Relaxed surfaces of As5Si3Hf4 (Pmm2)

Miller indices refer to the conventional cell with roughly a = 7.2 Å, b = 3.6 Å, c = 8.2 Å. A slab's termination, or an adsorbate's site, needn't be the most stable one. Unless it was free, the lattice is the bulk crystal's, which may come from another functional.

A (001) slab (5 As, 4 Hf and 3 Si atoms), relaxed in r2SCAN with the first 4 atoms held:
12
Lattice="3.6123 0 0 0 7.2273 0 0 0 21.33" pbc="T T F"
As 0 0 10.674
Si 1.806 1.9 10.666
Si 0 3.614 10.676
Si 1.806 5.327 10.666
As 1.806 0 7.551
As 1.806 3.614 7.676
Hf 0 1.786 8.519
Hf 0 5.441 8.519
Hf 1.806 0 12.818
Hf 1.806 3.614 12.84
As 0 1.802 13.736
As 0 5.425 13.736

A (001) slab with H added as an adsorbate (10 As, 1 H, 8 Hf and 6 Si atoms), relaxed in r2SCAN with the first 16 atoms held:
25
Lattice="7.2246 0 0 0 7.2273 0 0 0 21.33" pbc="T T F"
As 1.806 0 6.301
As 5.418 0 6.301
As 1.806 3.614 6.426
As 5.418 3.614 6.426
Hf 0 1.786 7.269
Hf 3.612 1.786 7.269
Hf 0 5.441 7.269
Hf 3.612 5.441 7.269
As 0 0 9.424
As 3.612 0 9.424
Si 1.806 1.9 9.416
Si 5.418 1.9 9.416
Si 0 3.614 9.426
Si 3.612 3.614 9.426
Si 1.806 5.327 9.416
Si 5.418 5.327 9.416
Hf 1.833 0.024 11.563
Hf 5.391 0.024 11.563
Hf 1.817 3.597 11.586
Hf 5.408 3.597 11.586
As 0 1.807 12.494
As 3.612 1.804 12.532
As 3.612 5.428 12.485
As 0 5.435 12.604
H 0 5.457 14.11

A (001) slab with H added as an adsorbate (10 As, 1 H, 8 Hf and 6 Si atoms), relaxed in r2SCAN with the first 16 atoms held:
25
Lattice="7.2246 0 0 0 7.2273 0 0 0 21.33" pbc="T T F"
As 0 1.802 6.344
As 3.612 1.802 6.344
As 0 5.425 6.344
As 3.612 5.425 6.344
Hf 1.806 3.614 7.24
Hf 5.418 3.614 7.24
Hf 1.806 0 7.262
Hf 5.418 0 7.262
As 0 0 9.406
As 3.612 0 9.406
Si 1.806 1.9 9.414
Si 5.418 1.9 9.414
Si 0 3.614 9.404
Si 3.612 3.614 9.404
Si 1.806 5.327 9.414
Si 5.418 5.327 9.414
Hf 3.622 1.778 11.56
Hf 7.215 1.778 11.56
Hf 3.622 5.449 11.56
Hf 7.215 5.449 11.56
As 5.418 3.614 12.396
As 1.806 0 12.529
As 5.418 0 12.534
As 1.806 3.614 12.6
H 1.806 3.614 14.108

A (001) slab with OH added as an adsorbate (10 As, 1 H, 8 Hf, 1 O and 6 Si atoms), relaxed in r2SCAN with the first 16 atoms held:
26
Lattice="7.2246 0 0 0 7.2273 0 0 0 21.33" pbc="T T F"
As 1.806 0 6.301
As 5.418 0 6.301
As 1.806 3.614 6.426
As 5.418 3.614 6.426
Hf 0 1.786 7.269
Hf 3.612 1.786 7.269
Hf 0 5.441 7.269
Hf 3.612 5.441 7.269
As 0 0 9.424
As 3.612 0 9.424
Si 1.806 1.9 9.416
Si 5.418 1.9 9.416
Si 0 3.614 9.426
Si 3.612 3.614 9.426
Si 1.806 5.327 9.416
Si 5.418 5.327 9.416
Hf 1.798 3.662 11.568
Hf 5.426 3.662 11.568
Hf 1.873 7.152 11.609
Hf 5.352 7.152 11.609
O 0 2.636 12.301
As 3.612 1.825 12.427
As 3.612 5.398 12.583
As 0 5.296 12.819
H 0 2.539 13.264
As 0 0.21 13.618

A (001) slab with OH added as an adsorbate (10 As, 1 H, 8 Hf, 1 O and 6 Si atoms), relaxed in r2SCAN with the first 16 atoms held:
26
Lattice="7.2246 0 0 0 7.2273 0 0 0 21.33" pbc="T T F"
As 0 1.802 6.344
As 3.612 1.802 6.344
As 0 5.425 6.344
As 3.612 5.425 6.344
Hf 1.806 3.614 7.24
Hf 5.418 3.614 7.24
Hf 1.806 0 7.262
Hf 5.418 0 7.262
As 0 0 9.406
As 3.612 0 9.406
Si 1.806 1.9 9.414
Si 5.418 1.9 9.414
Si 0 3.614 9.404
Si 3.612 3.614 9.404
Si 1.806 5.327 9.414
Si 5.418 5.327 9.414
Hf 3.623 1.773 11.561
Hf 7.214 1.773 11.561
Hf 3.626 5.454 11.552
Hf 7.211 5.454 11.552
As 5.418 3.615 12.402
As 1.806 3.618 12.498
As 5.418 0 12.574
As 1.806 7.22 12.563
O 1.806 3.539 14.316
H 1.806 4.439 14.667

A (001) slab (10 As, 8 Hf and 6 Si atoms), relaxed in r2SCAN with the first 16 atoms held:
24
Lattice="7.2246 0 0 0 7.2273 0 0 0 21.33" pbc="T T F"
As 1.806 0 6.301
As 5.418 0 6.301
As 1.806 3.614 6.426
As 5.418 3.614 6.426
Hf 0 1.786 7.269
Hf 3.612 1.786 7.269
Hf 0 5.441 7.269
Hf 3.612 5.441 7.269
As 0 0 9.424
As 3.612 0 9.424
Si 1.806 1.9 9.416
Si 5.418 1.9 9.416
Si 0 3.614 9.426
Si 3.612 3.614 9.426
Si 1.806 5.327 9.416
Si 5.418 5.327 9.416
Hf 1.914 3.701 11.549
Hf 5.311 3.701 11.549
Hf 1.872 7.151 11.573
Hf 5.353 7.151 11.573
As 3.612 1.812 12.46
As 3.612 5.423 12.616
As 0 5.265 12.652
As 0 0.351 13.458
